Relaxed structures: Pm-3m ScAl3(110) on Fd-3m CoCr2O4(110)

2 cells of ScAl3(110) on 1 of CoCr2O4(110), with [1-10] along [1-10]; the film is strained by +1.8% and +1.8% in the plane and −0.5% along its normal. The learned potential PET-MAD placed the film on the substrate, for up to three pairs of terminations. DFT then relaxed up to 6 Å on each side of the interface, with the rest of the substrate held and the rest of the film rigid, and the same atoms of each slab alone.

The interface (24 Al, 14 Co, 28 Cr, 56 O and 8 Sc atoms), relaxed in r2SCAN+rVV10:
130
Lattice="5.8707 0 0 0 8.3025 0 0 0 46.08" pbc="T T F"
O 2.947 0.71 7.041
O 2.936 5.435 7.426
Cr 2.939 7.324 7.467
Co 2.937 2.014 8.443
O 1.422 3.236 8.755
O 4.452 3.236 8.756
Cr 1.599 5.065 8.83
Cr 4.272 5.063 8.833
O 1.546 7.075 8.797
O 4.326 7.072 8.802
Co 0 8.095 9.053
O 0.002 5.113 9.942
Cr 0.003 3.056 10.019
O 2.934 5.313 10.203
O 2.935 0.911 10.32
O 0 1.134 10.335
Cr 2.935 7.27 10.286
Cr 1.482 1.072 11.676
Cr 4.389 1.073 11.676
O 1.306 3.016 11.657
O 4.564 3.016 11.657
Co 2.935 4.059 11.726
Co 0 6.178 11.651
O 1.574 7.364 11.691
O 4.295 7.364 11.691
O 2.935 0.947 13.01
O 0 1.129 13.01
Cr 0 3.113 13.139
Cr 2.935 7.265 13.139
O 0 5.098 13.267
O 2.935 5.28 13.267
Co 0 0 14.607
Co 2.935 2.076 14.607
O 1.339 3.204 14.607
O 4.532 3.204 14.607
Cr 1.468 5.189 14.607
Cr 4.403 5.189 14.607
O 1.596 7.174 14.607
O 4.275 7.174 14.607
O 0 5.098 15.946
O 2.935 5.28 15.946
Cr 0 3.113 16.074
Cr 2.935 7.265 16.074
O 2.935 0.947 16.203
O 0 1.129 16.203
Cr 1.468 1.038 17.542
Cr 4.403 1.038 17.542
O 1.339 3.023 17.542
O 4.532 3.023 17.542
Co 2.935 4.151 17.542
Co 0 6.227 17.542
O 1.596 7.356 17.542
O 4.275 7.356 17.542
O 2.935 0.947 18.881
O 0 1.129 18.881
Cr 0 3.113 19.01
Cr 2.935 7.265 19.01
O 0 5.098 19.138
O 2.935 5.28 19.138
Co 0 0 20.477
Co 2.935 2.076 20.477
O 1.339 3.204 20.477
O 4.532 3.204 20.477
Cr 1.468 5.189 20.477
Cr 4.403 5.189 20.477
O 1.596 7.174 20.477
O 4.275 7.174 20.477
O 0 5.098 21.817
O 2.935 5.28 21.817
Cr 0 3.113 21.945
Cr 2.935 7.265 21.945
O 2.935 0.947 22.073
O 0 1.129 22.073
Cr 1.457 1.03 23.409
Cr 4.403 1.032 23.409
O 1.325 3.01 23.419
O 4.54 3.007 23.406
Co 2.936 4.124 23.373
Co 5.863 6.21 23.448
O 1.593 7.355 23.393
O 4.274 7.363 23.411
O 2.925 0.939 24.735
O 5.859 1.113 24.773
Cr 5.853 3.098 24.878
O 2.984 5.31 24.892
Cr 2.921 7.272 24.855
O 5.826 5.079 25.072
O 1.512 7.127 26.239
Co 2.922 2.046 26.33
O 1.347 3.198 26.331
O 4.482 3.19 26.291
Cr 1.506 5.17 26.308
Cr 4.278 5.196 26.319
O 4.172 7.162 26.417
Co 5.811 8.268 26.399
Sc 5.844 3.279 27.831
Cr 2.661 7.193 27.797
O 2.852 0.85 27.894
O 4.945 4.99 28.173
Al 3.284 4.893 28.908
Sc 4.555 0.743 29.078
Al 1.489 0.929 29.107
Al 0.412 6.964 30.384
Al 3.279 2.806 30.532
Al 3.312 7 30.517
Al 0.282 2.752 30.669
Al 4.819 4.929 31.798
Sc 1.87 4.9 31.905
Sc 1.875 0.741 32.004
Al 4.805 0.706 31.964
Al 3.351 2.837 33.342
Al 0.394 6.958 33.334
Al 0.41 2.823 33.393
Al 3.328 6.954 33.358
Al 1.86 0.744 34.805
Sc 4.793 0.743 34.823
Al 1.86 4.896 34.805
Sc 4.793 4.894 34.823
Al 0.382 2.819 36.258
Al 3.333 2.819 36.256
Al 0.382 6.97 36.258
Al 3.333 6.97 36.256
Sc 1.857 0.744 37.651
Sc 1.857 4.895 37.651
Al 4.793 0.745 37.88
Al 4.793 4.897 37.88
Al 0.32 2.822 39.032
Al 3.396 2.821 39.034
Al 0.32 6.973 39.032
Al 3.396 6.973 39.034

The strained slab of Pm-3m ScAl3(110) alone (24 Al and 8 Sc atoms), relaxed in r2SCAN+rVV10:
32
Lattice="5.8707 0 0 0 8.3025 0 0 0 23.04" pbc="T T F"
Al 1.782 0.867 6.531
Sc 4.717 0.867 6.536
Al 1.782 5.019 6.531
Sc 4.717 5.018 6.536
Al 0.324 2.942 7.905
Al 3.24 2.942 7.905
Al 0.324 7.093 7.905
Al 3.24 7.093 7.904
Sc 1.782 0.866 9.437
Al 4.718 0.866 9.403
Sc 1.782 5.018 9.437
Al 4.718 5.018 9.403
Al 0.3 2.942 10.806
Al 3.265 2.942 10.805
Al 0.3 7.093 10.806
Al 3.265 7.093 10.805
Al 1.784 0.867 12.275
Sc 4.717 0.865 12.293
Al 1.784 5.018 12.275
Sc 4.717 5.016 12.293
Al 0.307 2.941 13.727
Al 3.258 2.942 13.726
Al 0.307 7.093 13.727
Al 3.258 7.093 13.726
Sc 1.782 0.866 15.121
Sc 1.782 5.017 15.121
Al 4.718 0.868 15.35
Al 4.718 5.019 15.35
Al 0.245 2.945 16.502
Al 3.32 2.944 16.505
Al 0.245 7.096 16.502
Al 3.32 7.095 16.505

The interface (24 Al, 14 Co, 28 Cr, 56 O and 8 Sc atoms), relaxed in r2SCAN+rVV10:
130
Lattice="5.8707 0 0 0 8.3025 0 0 0 46.08" pbc="T T F"
O 2.947 0.71 7.085
O 2.936 5.435 7.47
Cr 2.939 7.324 7.511
Co 2.937 2.014 8.486
O 1.422 3.236 8.798
O 4.452 3.236 8.8
O 1.546 7.075 8.841
O 4.326 7.072 8.846
Cr 1.599 5.065 8.874
Cr 4.272 5.063 8.877
Co 0 8.095 9.097
O 0.002 5.113 9.986
Cr 0.003 3.056 10.063
O 2.934 5.313 10.246
Cr 2.935 7.27 10.33
O 2.935 0.911 10.364
O 0 1.134 10.379
Cr 1.482 1.072 11.72
Cr 4.389 1.073 11.719
O 1.306 3.016 11.701
O 4.564 3.016 11.701
Co 0 6.178 11.695
O 1.574 7.364 11.735
O 4.295 7.364 11.735
Co 2.935 4.059 11.77
O 2.935 0.947 13.054
O 0 1.129 13.054
Cr 0 3.113 13.183
Cr 2.935 7.265 13.183
O 0 5.098 13.311
O 2.935 5.28 13.311
Co 0 0 14.65
Co 2.935 2.076 14.65
O 1.339 3.204 14.65
O 4.532 3.204 14.65
Cr 1.468 5.189 14.65
Cr 4.403 5.189 14.65
O 1.596 7.174 14.65
O 4.275 7.174 14.65
O 0 5.098 15.99
O 2.935 5.28 15.99
Cr 0 3.113 16.118
Cr 2.935 7.265 16.118
O 2.935 0.947 16.247
O 0 1.129 16.247
Cr 1.468 1.038 17.586
Cr 4.403 1.038 17.586
O 1.339 3.023 17.586
O 4.532 3.023 17.586
Co 2.935 4.151 17.586
Co 0 6.227 17.586
O 1.596 7.356 17.586
O 4.275 7.356 17.586
O 2.935 0.947 18.925
O 0 1.129 18.925
Cr 0 3.113 19.053
Cr 2.935 7.265 19.053
O 0 5.098 19.182
O 2.935 5.28 19.182
Co 0 0 20.521
Co 2.935 2.076 20.521
O 1.339 3.204 20.521
O 4.532 3.204 20.521
Cr 1.468 5.189 20.521
Cr 4.403 5.189 20.521
O 1.596 7.174 20.521
O 4.275 7.174 20.521
O 0 5.098 21.86
O 2.935 5.28 21.86
Cr 0 3.113 21.989
Cr 2.935 7.265 21.989
O 2.935 0.947 22.117
O 0 1.129 22.117
Cr 1.458 1.038 23.444
Cr 4.411 1.031 23.445
Co 5.867 6.244 23.442
O 1.589 7.361 23.43
O 4.263 7.356 23.447
O 1.336 3.014 23.47
O 4.556 3.017 23.47
Co 2.94 4.138 23.451
O 2.928 0.933 24.736
O 5.867 1.124 24.819
Cr 2.909 7.277 24.907
Cr 0 3.092 24.98
O 2.934 5.299 25.029
O 0.023 5.104 25.058
Co 3.066 2.198 26.141
O 4.514 3.331 26.304
Cr 4.423 5.23 26.288
O 4.232 7.217 26.342
Cr 1.417 5.212 26.37
O 1.543 7.197 26.351
Co 5.812 0.039 26.488
O 1.358 3.155 26.492
O 2.916 5.386 27.811
Cr 2.866 7.478 27.849
O 2.737 1.22 27.88
Al 1.094 2.2 28.07
Al 4.382 1.335 28.806
Al 1.381 5.222 29.091
Al 4.248 5.2 29.14
Sc 5.745 7.38 30.298
Al 2.828 3.231 30.425
Sc 5.761 3.243 30.489
Al 2.823 7.342 30.472
Al 1.357 1.137 31.768
Al 4.294 1.138 31.779
Al 1.35 5.324 31.876
Al 4.273 5.322 31.886
Al 5.759 7.399 33.247
Sc 2.818 3.212 33.286
Al 5.758 3.196 33.294
Sc 2.822 7.396 33.297
Al 1.36 1.152 34.748
Al 4.281 1.153 34.749
Al 1.36 5.303 34.748
Al 4.281 5.304 34.749
Sc 5.753 3.228 36.119
Sc 5.753 7.38 36.119
Al 2.821 3.232 36.183
Al 2.821 7.383 36.183
Al 1.335 1.155 37.674
Al 4.306 1.154 37.675
Al 1.335 5.306 37.674
Al 4.306 5.306 37.675
Sc 2.818 3.231 39.047
Al 5.757 3.231 39.026
Sc 2.818 7.382 39.047
Al 5.757 7.382 39.026

The strained slab of Pm-3m ScAl3(110) alone (24 Al and 8 Sc atoms), relaxed in r2SCAN+rVV10:
32
Lattice="5.8707 0 0 0 8.3025 0 0 0 23.04" pbc="T T F"
Al 2.255 1.216 6.531
Al 5.063 1.216 6.531
Al 2.255 5.367 6.531
Al 5.062 5.367 6.531
Al 3.659 3.291 7.686
Al 3.659 7.443 7.685
Sc 0.724 3.291 7.894
Sc 0.724 7.442 7.894
Al 2.203 1.215 9.3
Al 5.115 1.215 9.3
Al 2.203 5.367 9.3
Al 5.115 5.367 9.3
Al 0.724 3.29 10.729
Sc 3.66 3.291 10.741
Al 0.724 7.442 10.729
Sc 3.66 7.442 10.741
Al 2.2 1.214 12.207
Al 5.121 1.215 12.207
Al 2.2 5.365 12.207
Al 5.121 5.366 12.207
Sc 0.722 3.29 13.577
Al 3.66 3.293 13.642
Sc 0.722 7.442 13.577
Al 3.66 7.445 13.642
Al 2.175 1.217 15.133
Al 5.146 1.216 15.134
Al 2.175 5.368 15.133
Al 5.146 5.367 15.134
Al 0.726 3.293 16.484
Sc 3.658 3.293 16.506
Al 0.726 7.444 16.484
Sc 3.658 7.444 16.506
